Relaxed structures: MgB2GeO6

Hydrostatic pressure was applied to MgB2GeO6. The atoms and the lattice relaxed at each pressure.

MgB2GeO6 (R-3), at 2 GPa, relaxed in HSE06 (VASP):
{"group": "R-3", "cell": {"a": 4.556, "c": 14.328}, "sites": [["B", "6c", 0, 0, 0.242], ["Ge", "3b", 0, 0, 0.5], ["Mg", "3a", 0, 0, 0], ["O", "18f", 0.0218, 0.6448, 0.9108]]}

MgB2GeO6 (R-3), at 2 GPa, relaxed in PBEsol (GPAW):
{"group": "R-3", "cell": {"a": 4.577, "c": 14.316}, "sites": [["B", "6c", 0, 0, 0.2419], ["Ge", "3b", 0, 0, 0.5], ["Mg", "3a", 0, 0, 0], ["O", "18f", 0.0194, 0.3105, 0.2445]]}

MgB2GeO6 (R-3), at 2 GPa, relaxed in r2SCAN (VASP):
{"group": "R-3", "cell": {"a": 4.563, "c": 14.281}, "sites": [["B", "6c", 0, 0, 0.2425], ["Ge", "3b", 0, 0, 0.5], ["Mg", "3a", 0, 0, 0], ["O", "18f", 0.0204, 0.3113, 0.2446]]}

MgB2GeO6 (R-3), at 4 GPa, relaxed in HSE06 (VASP):
{"group": "R-3", "cell": {"a": 4.544, "c": 14.239}, "sites": [["B", "6c", 0, 0, 0.2423], ["Ge", "3b", 0, 0, 0.5], ["Mg", "3a", 0, 0, 0], ["O", "18f", 0.0213, 0.3117, 0.2444]]}

MgB2GeO6 (R-3), at 4 GPa, relaxed in PBEsol (GPAW):
{"group": "R-3", "cell": {"a": 4.565, "c": 14.222}, "sites": [["B", "6c", 0, 0, 0.2422], ["Ge", "3b", 0, 0, 0.5], ["Mg", "3a", 0, 0, 0], ["O", "18f", 0.0188, 0.7081, 0.2448]]}

MgB2GeO6 (R-3), at 4 GPa, relaxed in r2SCAN (VASP):
{"group": "R-3", "cell": {"a": 4.551, "c": 14.195}, "sites": [["B", "6c", 0, 0, 0.2428], ["Ge", "3b", 0, 0, 0.5], ["Mg", "3a", 0, 0, 0], ["O", "18f", 0.0198, 0.7084, 0.2448]]}

MgB2GeO6 (R-3), at 8 GPa, relaxed in HSE06 (VASP):
{"group": "R-3", "cell": {"a": 4.522, "c": 14.075}, "sites": [["B", "6c", 0, 0, 0.2428], ["Ge", "3b", 0, 0, 0.5], ["Mg", "3a", 0, 0, 0], ["O", "18f", 0.0202, 0.7082, 0.2448]]}

MgB2GeO6 (R-3), at 8 GPa, relaxed in PBEsol (GPAW):
{"group": "R-3", "cell": {"a": 4.543, "c": 14.052}, "sites": [["B", "6c", 0, 0, 0.2428], ["Ge", "3b", 0, 0, 0.5], ["Mg", "3a", 0, 0, 0], ["O", "18f", 0.0178, 0.311, 0.2453]]}

MgB2GeO6 (R-3), at 8 GPa, relaxed in r2SCAN (VASP):
{"group": "R-3", "cell": {"a": 4.529, "c": 14.037}, "sites": [["B", "6c", 0, 0, 0.2434], ["Ge", "3b", 0, 0, 0.5], ["Mg", "3a", 0, 0, 0], ["O", "18f", 0.0188, 0.3117, 0.2452]]}

MgB2GeO6 (R-3), at 8 GPa, relaxed in TM (VASP):
{"group": "R-3", "cell": {"a": 4.54, "c": 14.02}, "sites": [["B", "6c", 0, 0, 0.2433], ["Ge", "3b", 0, 0, 0.5], ["Mg", "3a", 0, 0, 0], ["O", "18f", 0.0167, 0.3114, 0.2456]]}
